Relaxed structures from a DFT study of interstitial O in a stack of monoclinic ZrO2(010) between TiN(001) electrodes with 5.5 more O per nm²

They can include metastable forms and reference structures, such as a clean host or a free molecule. Learned potentials proposed many of the starting structures, and made any amorphous part.

A periodic cell (N60O125Ti60Zr56), relaxed in r2SCAN:
301
Lattice="10.6607 0 0 3.6445 10.1684 0 0.5174 -0.2549 30.6042" pbc="T T T"
Ti 9.89 6.67 0.049
N 4.86 1.315 0.137
N 11.264 2.254 0.103
N 7.24 3.033 0.149
N 11.978 6.401 0.124
N 6.143 9.844 0.094
N 8.951 0.424 0.187
N 3.077 3.899 0.176
N 9.585 4.698 0.245
N 5.43 5.624 0.181
N 7.86 7.239 0.218
N 3.7 8.139 0.181
N 10.244 8.94 0.214
Ti 11.347 2.146 2.103
N 11.676 4.29 2.147
N 8.171 9.383 2.149
N 0.385 0.086 2.201
Ti 8.996 0.502 2.185
N 6.904 0.917 2.184
Ti 4.824 1.346 2.17
N 2.757 1.761 2.171
N 9.285 2.593 2.204
Ti 7.221 3.023 2.211
N 5.144 3.464 2.154
Ti 3.079 3.827 2.198
Ti 9.591 4.664 2.228
N 7.525 5.14 2.215
Ti 5.438 5.585 2.244
N 3.387 6.025 2.174
Ti 12 6.421 2.224
N 9.924 6.819 2.208
N 5.784 7.719 2.178
Ti 3.715 8.192 2.199
N 12.298 8.539 2.176
Ti 10.245 8.983 2.248
Ti 6.079 9.883 2.17
Ti 7.847 7.247 2.26
Ti 11.705 4.267 4.24
Ti 0.375 0.097 4.346
N 8.97 0.508 4.337
Ti 6.908 0.913 4.328
N 4.833 1.331 4.289
Ti 2.758 1.753 4.306
N 11.362 2.182 4.306
N 7.23 3.03 4.324
Ti 5.141 3.447 4.308
N 3.085 3.878 4.297
Ti 7.521 5.152 4.33
N 5.456 5.586 4.323
Ti 3.374 6.009 4.298
N 11.987 6.415 4.327
Ti 9.927 6.81 4.34
N 7.846 7.264 4.345
Ti 5.771 7.713 4.299
N 3.706 8.136 4.327
Ti 12.299 8.56 4.315
N 10.229 8.96 4.327
Ti 8.162 9.39 4.27
N 6.09 9.815 4.291
Ti 9.311 2.614 4.353
N 9.612 4.709 4.374
O 11.757 4.248 6.235
Ti 4.83 1.294 6.388
N 2.777 1.746 6.421
Ti 7.21 3.03 6.416
N 5.152 3.447 6.448
Ti 3.142 3.835 6.413
N 7.516 5.154 6.438
Ti 5.438 5.615 6.414
Ti 7.808 7.277 6.429
Ti 3.734 8.162 6.43
Ti 10.181 8.976 6.419
N 8.149 9.374 6.419
Ti 6.106 9.798 6.411
N 0.367 0.079 6.5
Ti 8.949 0.521 6.45
N 6.894 0.91 6.465
Ti 11.377 2.082 6.509
N 9.327 2.619 6.484
Ti 9.587 4.699 6.528
N 3.373 6.01 6.468
Ti 12.044 6.555 6.458
N 9.913 6.825 6.491
N 5.762 7.706 6.46
N 12.293 8.588 6.455
N 10.512 4.796 8.329
N 4.855 1.319 8.402
N 3.15 3.822 8.398
N 5.421 5.586 8.422
N 12.069 6.711 8.388
N 6.045 9.781 8.426
N 11.525 2.031 8.46
N 7.165 2.969 8.542
N 7.822 7.268 8.515
N 10.181 8.934 8.467
N 8.914 0.568 8.604
Ti 5.155 3.428 8.589
N 9.219 4.595 8.619
N 3.695 8.151 8.582
Ti 6.816 0.888 8.704
Ti 10 6.715 8.658
Ti 12.263 8.58 8.716
Ti 0.339 0.141 8.795
Ti 7.344 5.284 8.822
Ti 5.715 7.802 8.824
Ti 2.935 1.522 8.95
Ti 3.363 6.053 8.896
Ti 9.032 2.584 9.103
Ti 8.234 9.223 9.067
Ti 12.03 3.863 9.314
O 3.656 0.449 10.348
O 2.128 5.239 10.361
O 5.042 3.377 10.537
O 10.13 6.234 10.524
O 6.727 0.786 10.625
O 2.353 2.604 10.593
O 10.572 3.47 10.557
O 7.341 5.145 10.639
O 4.352 6.159 10.592
O 6.099 8.187 10.56
O 11.993 8.608 10.603
O 10.696 0.53 10.657
O 8.889 8.61 10.745
O 8.412 2.522 10.969
Zr 8.733 0.27 11.551
Zr 3.56 4.477 11.599
Zr 9.07 4.647 11.559
Zr 6.355 2.491 11.897
Zr 11.499 2.166 12.016
Zr 10.58 7.58 11.99
Zr 7.836 9.781 12.005
Zr 5.248 7.239 12.143
O 4.87 1.287 12.866
O 9.082 6.27 12.852
O 10.012 1.116 13.009
O 3.672 6.08 12.959
O 2.148 0.96 13.126
O 2.25 3.58 13.058
O 10.301 3.65 13.132
O 4.966 3.704 13.135
O 7.631 3.708 13.12
O 12.04 8.883 13.069
O 7.444 1.114 13.175
O 4.145 8.6 13.16
O 6.734 8.6 13.198
O 9.395 8.808 13.246
O 11.639 6.335 13.304
O 6.378 6.177 13.421
Zr 13.299 7.419 14.105
Zr 3.561 2.299 14.169
Zr 8.889 2.358 14.217
Zr 8.029 7.298 14.251
Zr 6.206 4.553 14.646
Zr 11.552 4.647 14.591
Zr 5.337 9.626 14.599
Zr 10.722 9.707 14.656
O 3.415 0.583 15.309
O 8.701 0.66 15.421
O 2.518 5.726 15.37
O 7.878 5.66 15.432
O 2.118 3.209 15.68
O 4.767 3.202 15.677
O 7.448 3.178 15.745
O 10.131 3.249 15.687
O 3.892 8.306 15.685
O 9.245 8.293 15.729
O 11.901 8.318 15.706
O 6.559 8.291 15.755
O 0.754 0.639 15.978
O 6.05 0.646 16.006
O 10.555 5.723 16.016
O 5.229 5.688 16.054
Zr 3.528 4.619 16.762
Zr 8.895 4.59 16.827
Zr 8.01 9.681 16.784
Zr 13.362 9.691 16.778
Zr 6.167 2.312 17.242
Zr 11.52 2.318 17.209
Zr 5.31 7.395 17.235
Zr 10.653 7.408 17.229
O 4.454 1.229 17.933
O 9.815 1.24 17.94
O 3.597 6.318 17.936
O 8.957 6.313 17.957
O 2.283 3.701 18.252
O 4.949 3.706 18.335
O 7.619 3.698 18.294
O 10.294 3.707 18.334
O 4.099 8.799 18.336
O 6.764 8.784 18.281
O 9.429 8.798 18.344
O 12.097 8.788 18.258
O 1.801 1.225 18.651
O 7.125 1.225 18.669
O 6.268 6.313 18.683
O 11.602 6.317 18.678
Zr 3.51 2.318 19.386
Zr 8.854 2.305 19.395
Zr 7.992 7.398 19.399
Zr 13.325 7.404 19.393
Zr 6.225 4.595 19.837
Zr 11.556 4.602 19.83
Zr 5.374 9.683 19.833
Zr 10.699 9.679 19.834
O 3.454 0.593 20.532
O 8.782 0.591 20.535
O 2.627 5.672 20.529
O 7.952 5.67 20.537
O 2.124 3.208 20.932
O 4.789 3.201 20.875
O 10.113 3.208 20.87
O 3.94 8.286 20.877
O 6.599 8.287 20.942
O 9.267 8.283 20.881
O 11.932 8.286 20.93
O 7.457 3.208 20.967
O 0.769 0.605 21.26
O 6.125 0.586 21.286
O 5.295 5.668 21.301
O 10.615 5.671 21.291
Zr 3.57 4.59 21.999
Zr 8.896 4.588 22.014
Zr 8.035 9.672 21.997
Zr 13.379 9.681 21.991
Zr 6.186 2.32 22.439
Zr 11.508 2.334 22.428
Zr 10.66 7.395 22.427
Zr 5.34 7.388 22.451
O 4.487 1.212 23.144
O 8.937 6.316 23.148
O 9.803 1.221 23.184
O 3.616 6.303 23.151
O 2.302 3.717 23.485
O 4.978 3.697 23.55
O 7.653 3.705 23.542
O 10.308 3.718 23.529
O 4.088 8.773 23.52
O 6.762 8.766 23.48
O 9.427 8.778 23.53
O 12.09 8.79 23.462
O 1.826 1.225 23.796
O 7.158 1.259 23.874
O 6.266 6.292 23.922
O 11.629 6.307 23.87
Zr 3.52 2.302 24.579
Zr 8.891 2.327 24.641
Zr 7.97 7.365 24.608
Zr 13.304 7.371 24.587
Zr 5.31 9.725 25.012
Zr 10.675 9.71 24.969
Zr 6.275 4.56 25.099
Zr 11.6 4.619 25.073
O 3.333 0.611 25.734
O 7.918 5.716 25.829
O 8.637 0.698 25.877
O 2.615 5.683 25.872
O 10.218 3.277 26.047
O 3.843 8.301 26.044
O 4.832 3.127 26.076
O 2.19 3.168 26.124
O 9.2 8.284 26.086
O 11.889 8.382 26.079
O 6.491 8.337 26.173
O 5.874 0.536 26.327
O 11.245 0.674 26.3
O 7.528 3.236 26.299
O 10.569 5.84 26.396
O 5.195 5.605 26.454
Zr 7.893 9.65 27.207
Zr 13.315 9.676 27.237
Zr 3.61 4.417 27.271
Zr 9.084 4.673 27.265
Zr 6.224 2.107 27.545
Zr 5.125 7.336 27.513
Zr 11.573 2.256 27.63
Zr 10.594 7.645 27.587
O 4.441 1.138 28.368
O 4.213 8.927 28.454
O 10.037 3.313 28.57
O 2.071 3.786 28.618
O 12.271 8.382 28.628
O 2.097 0.805 28.655
O 7.454 0.955 28.674
O 10.222 0.981 28.687
O 5.304 3.514 28.692
O 3.908 5.992 28.656
O 9.158 8.793 28.66
O 7.784 4.838 28.764
O 10.156 6.163 28.81
O 6.592 7.617 28.774
Ti 0.775 -0.115 29.952
Ti 3.374 1.234 30.041
Ti 9.807 2.391 30.235
Ti 7.408 0.761 30.473
Ti 12.312 4.021 30.532
Ti 7.982 4.89 30.523
Ti 12.698 8.296 30.546
Ti 5.542 3.337 30.558
Ti 3.91 5.894 30.557
Ti 6.375 7.454 30.594
Ti 8.826 9.02 30.576
